Relaxed structures from a DFT study of CH3NCH2CHN(CH2)CH3 adsorbed on Co/Si-terminated CoSi(100)

They can include metastable forms and reference structures, such as a clean host or a free molecule. Learned potentials proposed many of the starting structures, and made any amorphous part.

A slab (C5Co48H11N2Si48), relaxed in rev-vdW-DF2 with the first 48 atoms held:
114
Lattice="12.4992 0 0 -3.1248 9.3744 0 0 0 25" pbc="T T F"
Co 0 2.219 6
Co 6.25 2.219 6
Co 3.125 5.344 6
Co 9.374 5.344 6
Co 0 8.469 6
Co 6.25 8.469 6
Si 0.983 0 6.055
Si 7.232 0 6.055
Si 4.107 3.125 6.055
Si 10.357 3.125 6.055
Si 0.983 6.25 6.055
Si 7.232 6.25 6.055
Si 4.687 0.58 6.874
Si 10.937 0.58 6.874
Co 2.468 1.562 6.929
Co 8.718 1.562 6.929
Si 1.562 3.704 6.874
Si 7.812 3.704 6.874
Co -0.657 4.687 6.929
Co 5.593 4.687 6.929
Si -1.562 6.829 6.874
Si 4.687 6.829 6.874
Co 2.468 7.812 6.929
Co 8.718 7.812 6.929
Co 4.687 2.468 8.21
Co 10.937 2.468 8.21
Co 1.562 5.593 8.21
Co 7.812 5.593 8.21
Co -1.562 8.718 8.21
Co 4.687 8.718 8.21
Si 0.58 1.562 8.264
Si 6.829 1.562 8.264
Si 3.704 4.687 8.264
Si 9.954 4.687 8.264
Si 0.58 7.812 8.264
Si 6.829 7.812 8.264
Co 5.344 0 9.139
Co 11.594 0 9.139
Si 3.125 0.983 9.084
Si 9.374 0.983 9.084
Co 2.219 3.125 9.139
Co 8.469 3.125 9.139
Si 0 4.107 9.084
Si 6.25 4.107 9.084
Co -0.906 6.25 9.139
Co 5.344 6.25 9.139
Si 3.125 7.232 9.084
Si 9.374 7.232 9.084
Co 0.028 2.22 10.417
Co 6.267 2.215 10.431
Co 3.131 5.342 10.422
Co 9.379 5.341 10.414
Co 0.017 8.457 10.426
Co 6.262 8.495 10.434
Si 7.236 0.013 10.512
Si 4.109 3.12 10.492
Si 10.363 3.112 10.484
Si 0.977 6.243 10.503
Si 7.225 6.268 10.469
Si -2.134 9.365 10.491
Si 4.695 0.563 11.303
Si 10.964 0.561 11.296
Co 2.497 1.522 11.31
Si 1.587 3.689 11.289
Si 7.818 3.707 11.309
Co 5.59 4.677 11.29
Si -1.546 6.808 11.316
Si 4.683 6.833 11.302
Co 2.479 7.785 11.319
Co 8.736 7.785 11.296
Co 8.728 1.563 11.415
Co -0.639 4.651 11.351
Co 10.979 2.44 12.576
Co 4.745 2.495 12.616
Co 1.575 5.591 12.623
Co 7.819 5.653 12.567
Co -1.508 8.707 12.605
Co 4.738 8.736 12.624
Si 9.931 4.7 12.686
Si 6.861 1.562 12.826
Si 0.626 1.544 12.857
Si 3.721 4.689 12.853
Si 0.592 7.75 12.871
Si 6.861 7.825 12.875
Co 2.243 3.06 13.383
Si 6.303 4.123 13.42
Co 5.321 6.221 13.411
Co 2.208 9.327 13.408
Co 8.533 9.306 13.382
Si 3.228 0.926 13.463
Co 8.51 3.185 13.533
Si 0.115 3.978 13.506
Co -1.022 6.158 13.54
Si 3.206 7.198 13.47
Si 9.436 7.191 13.48
Si 9.557 0.882 13.607
N -0.716 4.628 15.018
C 9.347 3.755 15.235
C 9.043 1.234 15.456
N 8.505 2.623 15.461
H 11.183 2.669 15.579
H 8.851 4.673 15.578
H 1.01 5.727 15.558
H 8.217 0.565 15.737
C 10.8 3.7 15.674
C 0.202 5.168 16.047
H 6.55 2.114 16.07
H 9.855 1.106 16.194
H 6.976 3.841 16.262
C 7.35 2.812 16.354
H 0.653 4.353 16.645
H -0.348 5.847 16.719
H 10.807 3.956 16.751
H 7.653 2.621 17.398

A slab (C5Co48H11N2Si48), relaxed in rev-vdW-DF2 with the first 48 atoms held:
114
Lattice="12.4992 0 0 -3.1248 9.3744 0 0 0 25" pbc="T T F"
Co 0 2.219 6
Co 6.25 2.219 6
Co 3.125 5.344 6
Co 9.374 5.344 6
Co 0 8.469 6
Co 6.25 8.469 6
Si 0.983 0 6.055
Si 7.232 0 6.055
Si 4.107 3.125 6.055
Si 10.357 3.125 6.055
Si 0.983 6.25 6.055
Si 7.232 6.25 6.055
Si 4.687 0.58 6.874
Si 10.937 0.58 6.874
Co 2.468 1.562 6.929
Co 8.718 1.562 6.929
Si 1.562 3.704 6.874
Si 7.812 3.704 6.874
Co -0.657 4.687 6.929
Co 5.593 4.687 6.929
Si -1.562 6.829 6.874
Si 4.687 6.829 6.874
Co 2.468 7.812 6.929
Co 8.718 7.812 6.929
Co 4.687 2.468 8.21
Co 10.937 2.468 8.21
Co 1.562 5.593 8.21
Co 7.812 5.593 8.21
Co -1.562 8.718 8.21
Co 4.687 8.718 8.21
Si 0.58 1.562 8.264
Si 6.829 1.562 8.264
Si 3.704 4.687 8.264
Si 9.954 4.687 8.264
Si 0.58 7.812 8.264
Si 6.829 7.812 8.264
Co 5.344 0 9.139
Co 11.594 0 9.139
Si 3.125 0.983 9.084
Si 9.374 0.983 9.084
Co 2.219 3.125 9.139
Co 8.469 3.125 9.139
Si 0 4.107 9.084
Si 6.25 4.107 9.084
Co -0.906 6.25 9.139
Co 5.344 6.25 9.139
Si 3.125 7.232 9.084
Si 9.374 7.232 9.084
Co 0.013 2.217 10.429
Co 6.287 2.224 10.42
Co 3.127 5.34 10.407
Co 9.379 5.34 10.428
Co 0.007 8.485 10.428
Co 6.264 8.459 10.428
Si 0.98 0.008 10.505
Si 4.123 3.125 10.46
Si 10.359 3.123 10.508
Si 7.226 6.24 10.51
Si 0.971 6.257 10.474
Si 4.119 9.367 10.491
Si 4.718 0.564 11.286
Si 10.945 0.569 11.306
Co 8.752 1.528 11.316
Si 1.551 3.686 11.323
Si 7.838 3.692 11.305
Co -0.663 4.664 11.324
Co 5.615 4.661 11.347
Si -1.573 6.833 11.291
Si 4.694 6.815 11.313
Co 2.479 7.791 11.292
Co 8.721 7.784 11.319
Co 2.477 1.575 11.352
Co 4.763 2.463 12.547
Co 11.018 2.498 12.639
Co 1.551 5.588 12.559
Co 7.817 5.588 12.645
Co 4.723 8.711 12.613
Co -1.513 8.755 12.625
Si 3.682 4.686 12.658
Si 0.624 1.569 12.848
Si 6.88 1.537 12.858
Si 9.977 4.68 12.89
Si 0.627 7.79 12.857
Si 6.829 7.753 12.874
Si 3.275 0.897 13.435
Co 8.478 3.061 13.408
Co -0.935 6.247 13.374
Co 2.234 9.323 13.406
Co 8.454 9.325 13.408
Si 9.477 0.932 13.463
Co 2.393 3.04 13.543
Si 6.332 3.987 13.538
Co 5.205 6.173 13.542
Si 3.152 7.196 13.469
Si 9.451 7.197 13.46
Si 0.048 4.144 13.616
N 5.449 4.676 15.033
C 2.967 4.058 15.144
H 2.647 5.105 15.181
N 1.895 3.17 15.462
C 0.522 3.772 15.492
H 7.235 5.668 15.59
H 4.661 2.809 15.699
C 4.363 3.872 15.71
H -0.166 3.019 15.9
H 0.514 4.662 16.145
C 6.371 5.194 16.073
H 1.329 1.3 16.233
H 3.075 1.631 16.323
C 2.08 2.076 16.431
H 6.735 4.376 16.722
H 5.853 5.944 16.693
H 4.346 4.208 16.765
H 1.949 2.463 17.456

A slab (C5Co48H11N2Si48), relaxed in rev-vdW-DF2 with the first 48 atoms held:
114
Lattice="12.4992 0 0 -3.1248 9.3744 0 0 0 25" pbc="T T F"
Co 0 2.219 6
Co 6.25 2.219 6
Co 3.125 5.344 6
Co 9.374 5.344 6
Co 0 8.469 6
Co 6.25 8.469 6
Si 0.983 0 6.055
Si 7.232 0 6.055
Si 4.107 3.125 6.055
Si 10.357 3.125 6.055
Si 0.983 6.25 6.055
Si 7.232 6.25 6.055
Si 4.687 0.58 6.874
Si 10.937 0.58 6.874
Co 2.468 1.562 6.929
Co 8.718 1.562 6.929
Si 1.562 3.704 6.874
Si 7.812 3.704 6.874
Co -0.657 4.687 6.929
Co 5.593 4.687 6.929
Si -1.562 6.829 6.874
Si 4.687 6.829 6.874
Co 2.468 7.812 6.929
Co 8.718 7.812 6.929
Co 4.687 2.468 8.21
Co 10.937 2.468 8.21
Co 1.562 5.593 8.21
Co 7.812 5.593 8.21
Co -1.562 8.718 8.21
Co 4.687 8.718 8.21
Si 0.58 1.562 8.264
Si 6.829 1.562 8.264
Si 3.704 4.687 8.264
Si 9.954 4.687 8.264
Si 0.58 7.812 8.264
Si 6.829 7.812 8.264
Co 5.344 0 9.139
Co 11.594 0 9.139
Si 3.125 0.983 9.084
Si 9.374 0.983 9.084
Co 2.219 3.125 9.139
Co 8.469 3.125 9.139
Si 0 4.107 9.084
Si 6.25 4.107 9.084
Co -0.906 6.25 9.139
Co 5.344 6.25 9.139
Si 3.125 7.232 9.084
Si 9.374 7.232 9.084
Co 0.012 2.215 10.418
Co 6.253 2.231 10.409
Co 9.392 5.331 10.429
Co 3.141 5.356 10.428
Co 0.007 8.455 10.421
Si 4.104 3.145 10.476
Si 10.356 3.119 10.497
Si 0.984 6.245 10.505
Si 7.233 6.242 10.493
Co 6.243 8.467 10.456
Si -2.141 9.364 10.491
Si 4.104 9.359 10.518
Si 4.668 0.575 11.277
Si 10.966 0.562 11.284
Co 2.473 1.538 11.294
Si 1.568 3.696 11.302
Si 7.832 3.693 11.315
Co -0.634 4.656 11.32
Co 5.608 4.691 11.319
Si -1.552 6.808 11.307
Si 4.719 6.846 11.322
Co 2.491 7.774 11.339
Co 8.738 7.765 11.304
Co 8.744 1.528 11.352
Si 6.804 1.659 12.649
Co 4.704 2.53 12.584
Co 10.966 2.465 12.611
Co 1.609 5.6 12.645
Co 7.858 5.582 12.611
Co -1.501 8.731 12.608
Si 0.612 1.549 12.845
Si 9.966 4.623 12.849
Co 4.686 8.776 12.77
Si 3.756 4.659 12.856
Si 0.616 7.808 12.862
Si 6.876 7.779 12.864
Co 5.376 0.022 13.344
Si 3.236 0.955 13.437
Co 2.211 3.068 13.406
Co -0.919 6.183 13.416
Si 3.198 7.064 13.443
Co 8.512 9.299 13.375
Si 9.551 0.852 13.514
Co 8.374 3.034 13.541
Si 0.083 4.044 13.469
Si 6.315 4.092 13.53
Co 5.38 6.176 13.472
Si 9.475 7.17 13.467
C 3.852 9.012 14.706
H 5.884 0.033 14.923
N 8.743 1.491 15.014
N 3.681 7.58 15.233
C 4.951 6.769 15.31
H 10.357 2.729 15.581
C 7.777 0.567 15.65
H 5.758 7.367 15.767
H 4.734 5.911 15.962
C 9.576 2.12 16.055
H 1.87 8.013 16.235
H 7.083 1.173 16.264
H 5.228 9.3 16.348
C 2.801 7.457 16.415
H 2.56 6.395 16.561
H 10.06 1.352 16.688
H 8.955 2.769 16.693
H 3.311 7.842 17.312

A slab (C5Co48H11N2Si48), relaxed in rev-vdW-DF2 with the first 48 atoms held:
114
Lattice="12.4992 0 0 -3.1248 9.3744 0 0 0 25" pbc="T T F"
Co 0 2.219 6
Co 6.25 2.219 6
Co 3.125 5.344 6
Co 9.374 5.344 6
Co 0 8.469 6
Co 6.25 8.469 6
Si 0.983 0 6.055
Si 7.232 0 6.055
Si 4.107 3.125 6.055
Si 10.357 3.125 6.055
Si 0.983 6.25 6.055
Si 7.232 6.25 6.055
Si 4.687 0.58 6.874
Si 10.937 0.58 6.874
Co 2.468 1.562 6.929
Co 8.718 1.562 6.929
Si 1.562 3.704 6.874
Si 7.812 3.704 6.874
Co -0.657 4.687 6.929
Co 5.593 4.687 6.929
Si -1.562 6.829 6.874
Si 4.687 6.829 6.874
Co 2.468 7.812 6.929
Co 8.718 7.812 6.929
Co 4.687 2.468 8.21
Co 10.937 2.468 8.21
Co 1.562 5.593 8.21
Co 7.812 5.593 8.21
Co -1.562 8.718 8.21
Co 4.687 8.718 8.21
Si 0.58 1.562 8.264
Si 6.829 1.562 8.264
Si 3.704 4.687 8.264
Si 9.954 4.687 8.264
Si 0.58 7.812 8.264
Si 6.829 7.812 8.264
Co 5.344 0 9.139
Co 11.594 0 9.139
Si 3.125 0.983 9.084
Si 9.374 0.983 9.084
Co 2.219 3.125 9.139
Co 8.469 3.125 9.139
Si 0 4.107 9.084
Si 6.25 4.107 9.084
Co -0.906 6.25 9.139
Co 5.344 6.25 9.139
Si 3.125 7.232 9.084
Si 9.374 7.232 9.084
Co 0.008 2.214 10.424
Co 6.262 2.226 10.428
Co 9.396 5.338 10.416
Co 3.143 5.363 10.427
Co 0.013 8.467 10.428
Co 6.266 8.453 10.418
Si 7.23 -0.001 10.483
Si 4.11 3.135 10.483
Si 10.361 3.121 10.498
Si 7.243 6.241 10.481
Si 0.986 6.258 10.501
Si -2.144 9.373 10.492
Si 4.694 0.583 11.325
Si 10.939 0.559 11.306
Co 2.47 1.55 11.297
Co 8.736 1.526 11.296
Si 1.559 3.697 11.299
Si 7.836 3.687 11.296
Co -0.636 4.662 11.312
Co 5.604 4.692 11.345
Si -1.558 6.816 11.303
Si 4.726 6.809 11.308
Co 8.74 7.778 11.304
Co 2.466 7.817 11.395
Co 4.714 2.502 12.595
Co 10.97 2.468 12.614
Co 1.626 5.604 12.607
Co 7.879 5.59 12.588
Co -1.528 8.745 12.614
Co 4.703 8.695 12.568
Si 6.853 1.522 12.827
Si 3.745 4.659 12.825
Si 0.591 7.813 12.804
Si 6.844 7.763 12.791
Si 0.59 1.544 12.858
Si 9.998 4.661 12.869
Si 3.157 0.991 13.441
Co 8.471 3.044 13.393
Co 2.192 3.092 13.415
Co -0.906 6.209 13.407
Co 8.431 9.292 13.418
Si 9.435 0.906 13.472
Si 6.383 4.004 13.453
Si 0.086 4.079 13.476
Si 3.265 7.101 13.496
Si 9.467 7.18 13.473
Co 5.298 0.027 13.589
Co 5.426 6.13 13.592
C 5.863 0.537 15.402
N 5.413 6.557 15.379
C 3.102 7.397 15.39
N 2.222 8.606 15.475
H 6.936 0.662 15.558
H 7.243 5.606 15.811
H 0.43 7.541 15.815
H 4.917 8.552 15.796
H 5.238 1.293 15.886
H 2.569 6.569 15.88
C 4.508 7.533 15.976
H 7.229 7.362 16.115
C 6.618 6.43 16.176
C 0.985 8.39 16.241
H 0.355 9.287 16.183
H 4.492 7.396 17.076
H 6.375 6.267 17.243
H 1.24 8.177 17.293

A slab (C5Co48H11N2Si48), relaxed in rev-vdW-DF2 with the first 48 atoms held:
114
Lattice="12.4992 0 0 -3.1248 9.3744 0 0 0 25" pbc="T T F"
Co 0 2.219 6
Co 6.25 2.219 6
Co 3.125 5.344 6
Co 9.374 5.344 6
Co 0 8.469 6
Co 6.25 8.469 6
Si 0.983 0 6.055
Si 7.232 0 6.055
Si 4.107 3.125 6.055
Si 10.357 3.125 6.055
Si 0.983 6.25 6.055
Si 7.232 6.25 6.055
Si 4.687 0.58 6.874
Si 10.937 0.58 6.874
Co 2.468 1.562 6.929
Co 8.718 1.562 6.929
Si 1.562 3.704 6.874
Si 7.812 3.704 6.874
Co -0.657 4.687 6.929
Co 5.593 4.687 6.929
Si -1.562 6.829 6.874
Si 4.687 6.829 6.874
Co 2.468 7.812 6.929
Co 8.718 7.812 6.929
Co 4.687 2.468 8.21
Co 10.937 2.468 8.21
Co 1.562 5.593 8.21
Co 7.812 5.593 8.21
Co -1.562 8.718 8.21
Co 4.687 8.718 8.21
Si 0.58 1.562 8.264
Si 6.829 1.562 8.264
Si 3.704 4.687 8.264
Si 9.954 4.687 8.264
Si 0.58 7.812 8.264
Si 6.829 7.812 8.264
Co 5.344 0 9.139
Co 11.594 0 9.139
Si 3.125 0.983 9.084
Si 9.374 0.983 9.084
Co 2.219 3.125 9.139
Co 8.469 3.125 9.139
Si 0 4.107 9.084
Si 6.25 4.107 9.084
Co -0.906 6.25 9.139
Co 5.344 6.25 9.139
Si 3.125 7.232 9.084
Si 9.374 7.232 9.084
Co 0.015 2.211 10.421
Co 6.257 2.223 10.425
Co 3.14 5.343 10.425
Co 9.395 5.354 10.43
Co 0.01 8.462 10.42
Co 6.272 8.469 10.425
Si 4.106 3.132 10.493
Si 10.356 3.129 10.472
Si 0.984 6.25 10.494
Si 7.244 6.251 10.499
Si -2.145 9.364 10.499
Si 4.11 9.372 10.478
Si 4.683 0.571 11.293
Si 10.96 0.567 11.31
Co 2.48 1.531 11.306
Co 8.719 1.556 11.319
Si 1.572 3.694 11.295
Si 7.831 3.7 11.329
Co -0.642 4.654 11.3
Co 5.614 4.668 11.319
Si -1.549 6.814 11.301
Si 4.695 6.815 11.304
Co 2.487 7.788 11.309
Co 8.731 7.798 11.393
Co 4.719 2.499 12.608
Co 10.948 2.487 12.563
Co 1.62 5.606 12.603
Co 7.858 5.601 12.611
Co -1.548 8.709 12.615
Co 4.729 8.74 12.589
Si 6.825 1.587 12.748
Si 0.582 1.553 12.811
Si 6.858 7.782 12.801
Si 3.741 4.674 12.863
Si 9.975 4.668 12.865
Si 0.609 7.808 12.85
Si 9.387 0.894 13.433
Co 2.204 3.065 13.397
Si 0.095 4.046 13.447
Co -0.859 6.177 13.372
Co 5.336 6.21 13.424
Co 2.217 9.338 13.39
Si 3.213 0.935 13.457
Co 8.447 3.096 13.545
Si 6.338 4.091 13.503
Si 3.221 7.208 13.472
Co 11.556 0.008 13.572
Si 9.515 7.101 13.613
N 8.983 1.629 15.073
H 6.952 1.081 15.347
C 10.769 0.121 15.39
H 10.977 2.299 15.499
C 9.121 7.519 15.486
N 8.96 9.01 15.478
H 6.898 8.718 15.613
C 10.286 1.502 15.809
H 8.188 7.052 15.84
H 1.603 0.051 15.867
C 7.87 1.21 15.94
H 0.527 1.464 15.97
C 0.614 0.394 16.198
H 9.94 7.247 16.171
H 8.08 0.246 16.441
H 7.685 1.981 16.705
H 10.106 1.587 16.896
H 0.504 0.224 17.283
